Relaxed crystal structures

Li6Mn9O20 (P-1), relaxed in r2SCAN+U:
{"group": "P-1", "cell": {"a": 5.71, "b": 5.792, "c": 23.887, "alpha": 84.63, "beta": 83.57, "gamma": 60.54}, "sites": [["Li", "1a", 0, 0, 0], ["Li", "1b", 0, 0, 0.5], ["Li", "2i", 0.0611, 0.1003, 0.271], ["Li", "2i", 0.1252, 0.1323, 0.1198], ["Li", "2i", 0.2726, 0.2901, 0.6728], ["Li", "2i", 0.321, 0.3315, 0.5294], ["Li", "2i", 0.465, 0.4741, 0.0729], ["Mn", "1c", 0, 0.5, 0], ["Mn", "1d", 0.5, 0, 0], ["Mn", "2i", 0.09, 0.6203, 0.1978], ["Mn", "2i", 0.1993, 0.6929, 0.4016], ["Mn", "2i", 0.2006, 0.193, 0.9035], ["Mn", "2i", 0.2032, 0.1833, 0.4011], ["Mn", "2i", 0.2938, 0.8172, 0.5989], ["Mn", "2i", 0.3939, 0.4038, 0.299], ["Mn", "2i", 0.4099, 0.8827, 0.803], ["Mn", "2i", 0.4121, 0.3797, 0.8022], ["O", "2i", 0.0521, 0.0287, 0.3577], ["O", "2i", 0.0693, 0.0655, 0.8496], ["O", "2i", 0.0786, 0.5048, 0.8482], ["O", "2i", 0.0869, 0.5131, 0.3546], ["O", "2i", 0.1079, 0.6553, 0.0507], ["O", "2i", 0.1318, 0.6825, 0.558], ["O", "2i", 0.1326, 0.1403, 0.5577], ["O", "2i", 0.16, 0.1691, 0.0407], ["O", "2i", 0.243, 0.2583, 0.7573], ["O", "2i", 0.2483, 0.2968, 0.2437], ["O", "2i", 0.2508, 0.7531, 0.2412], ["O", "2i", 0.2956, 0.7064, 0.7567], ["O", "2i", 0.3268, 0.8598, 0.4423], ["O", "2i", 0.3387, 0.3289, 0.9539], ["O", "2i", 0.3482, 0.8908, 0.948], ["O", "2i", 0.3532, 0.3478, 0.4426], ["O", "2i", 0.4237, 0.4935, 0.1542], ["O", "2i", 0.4628, 0.9405, 0.6436], ["O", "2i", 0.4638, 0.4869, 0.6459], ["O", "2i", 0.4789, 0.9372, 0.1519]]}

LiMnVO4 (Cmcm), relaxed in r2SCAN:
{"group": "Cmcm", "cell": {"a": 5.762, "b": 8.625, "c": 6.272}, "sites": [["Li", "4c", 0, 0.3371, 0.25], ["Mn", "4a", 0, 0, 0], ["V", "4c", 0, 0.645, 0.25], ["O", "8f", 0, 0.2418, 0.529], ["O", "8g", 0.2388, 0.5198, 0.25]]}

LiMnB2O5 (P21/c), relaxed in r2SCAN+U:
{"group": "P2_1/c", "cell": {"a": 6.815, "b": 9.029, "c": 5.93, "beta": 106.92}, "sites": [["Li", "4e", 0.1812, 0.0639, 0.1513], ["Mn", "4e", 0.239, 0.6798, 0.2987], ["B", "4e", 0.1109, 0.1231, 0.6635], ["B", "4e", 0.4689, 0.0694, 0.7132], ["O", "4e", 0.0369, 0.7269, 0.9203], ["O", "4e", 0.0884, 0.4958, 0.2959], ["O", "4e", 0.291, 0.1479, 0.6042], ["O", "4e", 0.3433, 0.6357, 0.724], ["O", "4e", 0.4669, 0.5773, 0.2623]]}

Li2MnO2 (P-3m1), relaxed in r2SCAN+U:
{"group": "P-3m1", "cell": {"a": 3.169, "c": 5.268}, "sites": [["Li", "2d", "1/3", "2/3", 0.3703], ["Mn", "1a", 0, 0, 0], ["O", "2d", "1/3", "2/3", 0.7519]]}

Li2Mn2O3 (R-3m), relaxed in r2SCAN+U:
{"group": "R-3m", "cell": {"a": 3.157, "c": 23.526}, "sites": [["Li", "6c", 0, 0, 0.1376], ["Mn", "6c", 0, 0, 0.3878], ["O", "3a", 0, 0, 0], ["O", "6c", 0, 0, 0.2232]]}

Li5Mn9TiO20 (P1), relaxed in r2SCAN+U:
{"group": "P1", "cell": {"a": 5.777, "b": 5.814, "c": 24.12, "alpha": 85.46, "beta": 85.16, "gamma": 61.94}, "sites": [["Li", "1a", 0, 0, 0], ["Li", "1a", 0.0255, 0.0915, 0.8473], ["Li", "1a", 0.2408, 0.1849, 0.3988], ["Li", "1a", 0.2663, 0.2448, 0.2528], ["Li", "1a", 0.3645, 0.4295, 0.8018], ["Li", "1a", 0.4599, 0.4514, 0.6515], ["Li", "1a", 0.6094, 0.6208, 0.1985], ["Li", "1a", 0.6569, 0.656, 0.0512], ["Li", "1a", 0.8142, 0.8059, 0.6014], ["Li", "1a", 0.8663, 0.8369, 0.4524], ["Mn", "1a", 0.0086, 0.5493, 0.9239], ["Mn", "1a", 0.1296, 0.1412, 0.1253], ["Mn", "1a", 0.133, 0.6397, 0.1249], ["Mn", "1a", 0.151, 0.1205, 0.627], ["Mn", "1a", 0.2533, 0.7117, 0.3248], ["Mn", "1a", 0.3463, 0.8181, 0.5245], ["Mn", "1a", 0.3462, 0.3169, 0.5247], ["Mn", "1a", 0.4104, 0.9432, 0.7262], ["Mn", "1a", 0.5126, 0.5461, 0.9247], ["Mn", "1a", 0.5131, 0.0422, 0.924], ["Mn", "1a", 0.5529, 0.5092, 0.4253], ["Mn", "1a", 0.6332, 0.1425, 0.1253], ["Mn", "1a", 0.6858, 0.771, 0.8247], ["Mn", "1a", 0.7542, 0.2153, 0.3247], ["Mn", "1a", 0.7563, 0.7105, 0.3245], ["Mn", "1a", 0.9064, 0.4438, 0.727], ["Mn", "1a", 0.9111, 0.9473, 0.7259], ["Mn", "1a", 0.9337, 0.9356, 0.2251], ["Ti", "1a", 0.3354, 0.3181, 0.0231], ["Ti", "1a", 0.8467, 0.3139, 0.5275], ["O", "1a", 0, 0.631, 0.778], ["O", "1a", 0.0187, 0.4584, 0.0793], ["O", "1a", 0.0626, 0.0665, 0.2764], ["O", "1a", 0.0764, 0.5958, 0.2802], ["O", "1a", 0.0732, 0.097, 0.7668], ["O", "1a", 0.175, 0.1932, 0.4804], ["O", "1a", 0.1904, 0.6416, 0.9758], ["O", "1a", 0.2196, 0.6422, 0.482], ["O", "1a", 0.2043, 0.1736, 0.9747], ["O", "1a", 0.2468, 0.8212, 0.1693], ["O", "1a", 0.2732, 0.8116, 0.6774], ["O", "1a", 0.2839, 0.2469, 0.6795], ["O", "1a", 0.3057, 0.2661, 0.1684], ["O", "1a", 0.3586, 0.3802, 0.8858], ["O", "1a", 0.3821, 0.9039, 0.8761], ["O", "1a", 0.4343, 0.8255, 0.3693], ["O", "1a", 0.4446, 0.3614, 0.3715], ["O", "1a", 0.4767, -0.0076, 0.5655], ["O", "1a", 0.4559, 0.017, 0.0799], ["O", "1a", 0.4712, 0.4571, 0.0795], ["O", "1a", 0.5137, 0.4454, 0.5692], ["O", "1a", 0.5416, 0.6415, 0.7774], ["O", "1a", 0.5529, 0.0687, 0.778], ["O", "1a", 0.613, 0.5465, 0.2819], ["O", "1a", 0.6283, 0.0386, 0.2802], ["O", "1a", 0.6437, 0.183, 0.9764], ["O", "1a", 0.6793, 0.642, 0.4775], ["O", "1a", 0.6677, 0.1967, 0.4787], ["O", "1a", 0.6656, 0.7069, 0.9656], ["O", "1a", 0.7491, 0.7914, 0.6862], ["O", "1a", 0.7931, 0.8214, 0.1695], ["O", "1a", 0.7989, 0.2726, 0.681], ["O", "1a", 0.8037, 0.2708, 0.1676], ["O", "1a", 0.8157, 0.9144, 0.8767], ["O", "1a", 0.8265, 0.4525, 0.8753], ["O", "1a", 0.8852, 0.3868, 0.3666], ["O", "1a", 0.8941, 0.8835, 0.3664], ["O", "1a", 0.9585, 0.0142, 0.0818], ["O", "1a", 1.0139, -0.0078, 0.573], ["O", "1a", 1.0299, 0.4358, 0.5729]]}

Li5Mn9TiO20 (P-1), relaxed in r2SCAN+U:
{"group": "P-1", "cell": {"a": 5.71, "b": 5.935, "c": 24.077, "alpha": 86.45, "beta": 83.25, "gamma": 61.54}, "sites": [["Li", "2i", 0.667, 0.6926, 0.9722], ["Li", "2i", 0.2691, 0.2942, 0.1714], ["Li", "2i", 0.8729, 0.8899, 0.3733], ["Li", "2i", 0.4696, 0.4926, 0.572], ["Li", "2i", 0.074, 0.0879, 0.7739], ["Mn", "1a", 0, 0, 0], ["Mn", "2i", 0.592, 0.6099, 0.1988], ["Mn", "2i", 0.2065, 0.1927, 0.4007], ["Mn", "2i", 0.7997, 0.3017, 0.0997], ["Mn", "2i", 0.3993, 0.9011, 0.2997], ["Mn", "1g", 0, 0.5, 0.5], ["Mn", "2i", 0.2993, 0.8018, 0.0992], ["Mn", "1f", 0.5, 0, 0.5], ["Mn", "2i", 0.7999, 0.8011, 0.0994], ["Mn", "2i", 0.3993, 0.4011, 0.2997], ["Mn", "1b", 0, 0, 0.5], ["Ti", "2i", 0.8993, 0.4011, 0.2997], ["O", "2i", 0.8621, 0.3337, 0.9441], ["O", "2i", 0.4599, 0.9373, 0.1427], ["O", "2i", 0.0642, 0.5365, 0.3444], ["O", "2i", 0.6606, 0.1356, 0.5434], ["O", "2i", 0.2656, 0.7343, 0.745], ["O", "2i", 0.6356, 0.6727, 0.0548], ["O", "2i", 0.2412, 0.27, 0.2543], ["O", "2i", 0.8358, 0.8712, 0.4555], ["O", "2i", 0.4425, 0.4679, 0.6549], ["O", "2i", 0.0361, 0.0699, 0.8561], ["O", "2i", 0.1417, 0.1137, 0.0553], ["O", "2i", 0.7321, 0.7245, 0.2533], ["O", "2i", 0.343, 0.311, 0.4557], ["O", "2i", 0.9337, 0.9221, 0.6539], ["O", "2i", 0.5436, 0.5092, 0.8563], ["O", "2i", 0.6903, 0.1135, 0.0554], ["O", "2i", 0.2869, 0.7125, 0.2552], ["O", "2i", 0.891, 0.3116, 0.4558], ["O", "2i", 0.4883, 0.9103, 0.6557], ["O", "2i", 0.0917, 0.5095, 0.8562]]}

Li2MnGeO4 (Pmn21), relaxed in r2SCAN+U:
{"group": "Pmn2_1", "cell": {"a": 6.464, "b": 5.446, "c": 5.057}, "sites": [["Li", "4b", 0.2497, 0.1691, 0], ["Mn", "2a", 0, 0.3235, 0.4977], ["Ge", "2a", 0, 0.6779, 0.0062], ["O", "2a", 0, 0.3666, 0.9061], ["O", "2a", 0, 0.6819, 0.3548], ["O", "4b", 0.2224, 0.8281, 0.8874]]}
